Relaxed surfaces of GaAl3As4 (P-43m)

Miller indices refer to the conventional cell with roughly a = 5.7 Å. A slab's termination, or an adsorbate's site, needn't be the most stable one. Unless it was free, the lattice is the bulk crystal's, which may come from another functional.

A (110) slab (9 Al, 12 As and 3 Ga atoms), relaxed in r2SCAN with the first 8 atoms held:
24
Lattice="5.6761 0 0 0 8.0273 0 0 0 23.9775" pbc="T T F"
As 1.421 0 10.99
Al 2.838 2.007 10.987
As 1.421 4.014 10.984
Al 2.838 6.02 10.987
Al 0 0 12.994
As 4.255 2.003 12.994
Ga 0 4.014 12.994
As 4.255 6.024 12.994
As 1.259 0 6.76
As 1.271 4.014 6.783
Al 2.435 2.001 7.432
Al 2.435 6.026 7.432
Ga 0.042 0 8.914
Al 0.04 4.014 8.911
As 4.286 2.008 8.987
As 4.286 6.019 8.987
As 1.462 0 14.977
As 1.46 4.014 14.996
Al 2.882 2.009 15.07
Al 2.882 6.018 15.07
Ga 5.287 0 16.538
Al 5.276 4.014 16.535
As 4.11 2.002 17.207
As 4.11 6.025 17.207

A (100) slab (9 Al, 12 As and 3 Ga atoms), relaxed in r2SCAN:
24
Lattice="5.6761 0 0 0 5.6761 0 0 0 30.9684" pbc="T T F"
Al 2.838 0 8.279
As 4.453 1.623 8.272
As 1.223 4.053 8.272
Ga 0 0 9.791
Al 2.838 2.838 9.77
As 1.434 1.419 11.231
As 4.242 4.258 11.231
Al 0 2.838 12.636
Al 2.838 0 12.658
As 4.26 1.426 14.064
As 1.416 4.25 14.064
Ga 0 0 15.484
Al 2.838 2.838 15.484
As 1.426 1.416 16.904
As 4.25 4.26 16.904
Al 2.838 0 18.332
Al 0 2.838 18.311
As 4.258 1.434 19.737
As 1.419 4.242 19.737
Ga 0 0 21.178
Al 2.838 2.838 21.198
As 1.623 1.223 22.696
Al 0 2.838 22.689
As 4.053 4.453 22.696

A (210) slab (15 Al, 20 As and 5 Ga atoms), relaxed in r2SCAN with the first 18 atoms held:
40
Lattice="5.6761 0 0 0 12.6922 0 0 0 27.9014" pbc="T T F"
As 4.255 0.631 11.411
As 1.421 6.98 11.415
Ga 0 2.538 12.047
Al 2.838 8.885 12.047
As 4.255 4.445 12.683
As 1.421 10.789 12.678
Al 2.838 0 13.316
Al 0 6.346 13.316
As 4.255 8.247 13.95
As 1.421 1.903 13.954
Al 2.838 3.808 14.585
Ga 0 10.154 14.585
As 1.421 5.713 15.217
As 4.255 12.061 15.221
Al 0 1.269 15.855
Al 2.838 7.615 15.855
As 4.255 3.17 16.488
As 1.421 9.518 16.492
As 4.003 2.072 7.479
Ga 5.638 0.579 8.115
As 4.046 5.852 8.688
Al 5.202 3.774 8.763
As 1.559 11.805 8.838
Al 2.771 1.191 9.519
Ga 5.244 7.529 9.95
As 4.07 9.592 10.011
As 1.428 3.182 10.134
Al 2.862 5.114 10.728
Al 5.642 11.32 10.771
Al 2.834 11.533 17.144
Ga 0.024 5.033 17.173
As 4.214 6.968 17.785
As 1.248 0.559 17.873
Al 2.405 2.62 17.954
Al 5.587 8.964 18.381
As 4.375 11.013 19.074
As 1.176 4.263 19.229
Al 2.296 6.351 19.162
Al 2.778 9.397 19.427
As 1.138 8.084 20.403

A (331) slab (24 Al, 32 As and 8 Ga atoms), relaxed in r2SCAN with the first 24 atoms held:
64
Lattice="8.0273 0 0 4.0136 17.495 0 0 0 24.6836" pbc="T T F"
As 2.01 2.3 10.877
As 6.017 2.3 10.877
As 4.014 11.051 10.881
As 8.027 11.053 10.874
Al 4.014 3.683 11.203
Ga 8.027 3.683 11.203
Al 6.02 12.431 11.203
Al 10.034 12.431 11.203
As 2.01 7.824 12.179
As 6.017 7.824 12.179
As 4.014 16.576 12.183
As 8.027 16.577 12.177
Al 2.007 0.46 12.505
Al 6.02 0.46 12.505
Al 4.014 9.208 12.505
Ga 8.027 9.208 12.505
As 4.014 4.607 13.479
As 8.027 4.606 13.485
As 6.017 13.349 13.481
As 10.037 13.349 13.481
Al 2.007 5.985 13.807
Al 6.02 5.985 13.807
Al 4.014 14.733 13.807
Ga 8.027 14.733 13.807
As 2.014 3.072 6.751
As 6.013 3.072 6.751
Ga 4.014 4.049 7.671
Al 8.027 4.028 7.676
As 2.011 8.632 8.018
As 6.016 8.632 8.018
Al 2.002 1.359 8.536
Al 6.026 1.359 8.536
As 4.014 0.023 8.623
As 4.014 17.491 8.559
Ga 4.014 9.613 8.94
Al 8.027 9.597 8.944
As 6.027 14.106 9.464
As 10.027 14.106 9.464
As 8.027 5.547 9.579
As 4.014 5.552 9.603
Al 2.001 6.947 9.816
Al 6.026 6.947 9.816
Ga 4.014 15.406 9.901
Al 8.027 15.425 9.931
Al 5.944 11.315 14.666
Al 10.111 11.315 14.666
As 2.007 1.403 14.787
As 6.02 1.403 14.787
As 4.014 9.941 14.927
As 8.027 10.089 14.927
Ga 4.014 2.777 15.176
Al 8.027 2.765 15.178
Al 6.028 16.716 15.837
Al 10.026 16.716 15.837
Al 8.027 7.844 15.921
As 2.145 6.897 16.138
As 5.882 6.897 16.138
As 4.014 15.426 16.184
As 8.027 15.406 16.21
Al 1.984 4.694 17.135
Al 6.043 4.694 17.135
Ga 4.014 8.494 17.242
As 4.014 3.45 17.562
As 8.027 3.405 17.563

A (331) slab (24 Al, 32 As and 8 Ga atoms), relaxed in r2SCAN with the first 24 atoms held:
64
Lattice="8.0273 0 0 4.0136 17.495 0 0 0 24.6836" pbc="T T F"
As 2.01 2.3 10.877
As 6.017 2.3 10.877
As 4.014 11.051 10.881
As 8.027 11.053 10.874
Al 4.014 3.683 11.203
Ga 8.027 3.683 11.203
Al 6.02 12.431 11.203
Al 10.034 12.431 11.203
As 2.01 7.824 12.179
As 6.017 7.824 12.179
As 4.014 16.576 12.183
As 8.027 16.577 12.177
Al 2.007 0.46 12.505
Al 6.02 0.46 12.505
Al 4.014 9.208 12.505
Ga 8.027 9.208 12.505
As 4.014 4.607 13.479
As 8.027 4.606 13.485
As 6.017 13.349 13.481
As 10.037 13.349 13.481
Al 2.007 5.985 13.807
Al 6.02 5.985 13.807
Al 4.014 14.733 13.807
Ga 8.027 14.733 13.807
As 2.003 3.04 6.773
As 6.024 3.04 6.773
Ga 4.014 4.019 7.665
Al 8.027 4.006 7.7
As 2.01 8.63 8.016
As 6.017 8.63 8.016
As 8.027 17.338 8.233
Al 2.118 1.304 8.547
Al 5.909 1.304 8.547
As 8.027 0.068 8.825
Ga 4.014 9.612 8.937
Al 8.027 9.597 8.943
As 6.063 14.104 9.467
As 9.992 14.104 9.467
As 4.014 5.542 9.589
As 8.027 5.546 9.583
Al 2.005 6.943 9.814
Al 6.022 6.943 9.814
Ga 4.014 15.335 9.882
Al 8.027 15.53 9.889
Al 5.942 11.315 14.667
Al 10.112 11.315 14.667
As 2.005 1.404 14.79
As 6.022 1.404 14.79
As 4.014 9.939 14.93
As 8.027 10.088 14.931
Ga 4.014 2.777 15.178
Al 8.027 2.768 15.188
Al 6.04 16.719 15.842
Al 10.015 16.719 15.842
Al 8.027 7.842 15.931
As 2.154 6.9 16.138
As 5.874 6.9 16.138
As 4.014 15.437 16.175
As 8.027 15.397 16.22
Al 1.987 4.699 17.138
Al 6.04 4.699 17.138
Ga 4.014 8.506 17.254
As 4.014 3.447 17.567
As 8.027 3.413 17.573

A (110) slab (18 Al, 24 As and 6 Ga atoms), relaxed in r2SCAN:
48
Lattice="8.0273 0 0 0 11.3523 0 0 0 25.9877" pbc="T T F"
As 0 10.038 6.725
As 4.014 10.01 6.779
Al 1.989 8.967 7.452
Al 6.038 8.967 7.452
As 2.015 1.501 8.704
As 6.012 1.501 8.704
Ga 0 0.121 8.827
Al 4.014 0.095 8.85
As 1.999 7.014 8.963
As 6.029 7.014 8.963
Ga 0 5.791 9.515
Al 4.014 5.813 9.5
Al 2.013 2.59 10.834
Al 6.015 2.59 10.834
As 0 9.884 10.88
As 4.014 9.882 10.88
As 0 4.036 11.1
As 4.014 4.047 11.067
Al 2.003 8.487 11.077
Al 6.024 8.487 11.077
Al 0 11.232 12.916
Ga 4.014 11.228 12.926
As 2.006 1.311 12.967
As 6.022 1.311 12.967
As 2.006 6.987 13.021
As 6.022 6.987 13.021
Al 0 5.556 13.072
Ga 4.014 5.552 13.062
Al 2.003 2.811 14.911
Al 6.024 2.811 14.911
As 0 9.712 14.888
As 4.014 9.723 14.92
As 0 4.207 15.108
As 4.014 4.206 15.108
Al 2.013 8.266 15.153
Al 6.015 8.266 15.153
Ga 0 0.115 16.473
Al 4.014 0.137 16.488
As 1.999 1.338 17.025
As 6.029 1.338 17.025
Al 4.014 5.771 17.137
Ga 0 5.797 17.161
As 2.015 7.177 17.284
As 6.012 7.177 17.284
Al 1.989 3.291 18.536
Al 6.038 3.291 18.536
As 4.014 4.334 19.209
As 0 4.362 19.262

A (310) slab (36 Al, 48 As and 12 Ga atoms), relaxed in r2SCAN:
96
Lattice="11.3523 0 0 0 17.9495 0 0 0 24.7158" pbc="T T F"
As 1.975 5.695 7.034
As 1.989 14.663 7.023
As 9.865 3.732 7.639
As 3.781 4.02 7.603
As 9.875 12.728 7.623
As 3.797 13.01 7.6
Ga 10.717 1.528 7.792
Al 10.778 10.544 7.764
Al 2.539 7.627 8.326
Al 2.534 16.606 8.323
Al 8.986 8.829 8.398
Al 8.977 17.798 8.448
As 6.911 1.004 8.537
As 6.904 9.97 8.53
As 1.541 0.851 8.713
Al 0.162 5.184 8.702
As 1.557 9.83 8.707
Ga 0.181 14.157 8.702
Al 5.212 5.198 9.123
Ga 5.237 14.165 9.117
Al 8.476 2.723 9.435
Al 8.495 11.677 9.415
Al 2.881 2.786 9.594
As 10.077 7.051 9.648
Al 2.892 11.764 9.596
As 10.09 16.032 9.674
As 4.354 7.304 9.844
As 4.346 16.264 9.849
Al 5.823 0.161 10.532
As 7.097 4.502 10.48
Ga 5.835 9.156 10.542
As 7.11 13.459 10.485
Ga 0.089 8.922 10.591
Al 0.098 17.908 10.591
As 1.441 4.452 10.669
As 1.456 13.425 10.679
As 9.94 1.803 11.322
As 9.949 10.783 11.319
As 4.261 1.852 11.424
Al 8.572 6.255 11.432
As 4.263 10.842 11.432
Al 8.571 15.229 11.437
Al 2.885 6.257 11.571
Al 2.885 15.234 11.585
Ga 5.669 3.641 12.337
As 7.165 8.076 12.299
Al 5.679 12.619 12.337
As 7.163 17.054 12.297
Ga 11.345 3.539 12.378
As 1.487 8.075 12.419
Al 0.003 12.51 12.378
As 1.489 17.053 12.417
Al 8.561 0.923 13.145
Al 8.561 9.895 13.131
Al 2.895 0.925 13.283
As 9.937 5.328 13.292
Al 2.895 9.9 13.278
As 9.939 14.288 13.284
As 4.264 5.377 13.394
As 4.272 14.346 13.397
As 7.117 2.727 14.046
As 7.133 11.704 14.036
Al 5.774 7.221 14.125
Ga 5.766 16.207 14.124
As 1.421 2.678 14.236
Al 0.147 7.019 14.184
As 1.434 11.67 14.23
Ga 0.159 15.974 14.174
As 10.022 8.865 14.867
As 10.03 17.826 14.871
As 4.414 9.097 15.042
As 4.401 0.129 15.068
Al 8.557 4.394 15.122
Al 8.568 13.365 15.12
Al 2.8 4.457 15.28
Al 2.819 13.453 15.301
Al 10.888 1.982 15.593
Ga 10.913 10.964 15.598
Al 5.838 1.996 16.014
As 7.218 6.329 16.003
Ga 5.857 10.972 16.014
As 7.233 15.299 16.009
As 1.235 6.176 16.179
As 1.228 15.159 16.186
Al 3.301 7.331 16.267
Al 3.31 16.301 16.318
Al 8.211 8.524 16.393
Al 8.215 17.502 16.389
Ga 5.041 5.652 16.924
Al 5.102 14.585 16.952
As 9.457 3.16 17.112
As 4.189 3.448 17.076
As 9.474 12.119 17.115
As 4.199 12.401 17.092
As 7.651 1.484 17.681
As 7.665 10.466 17.693
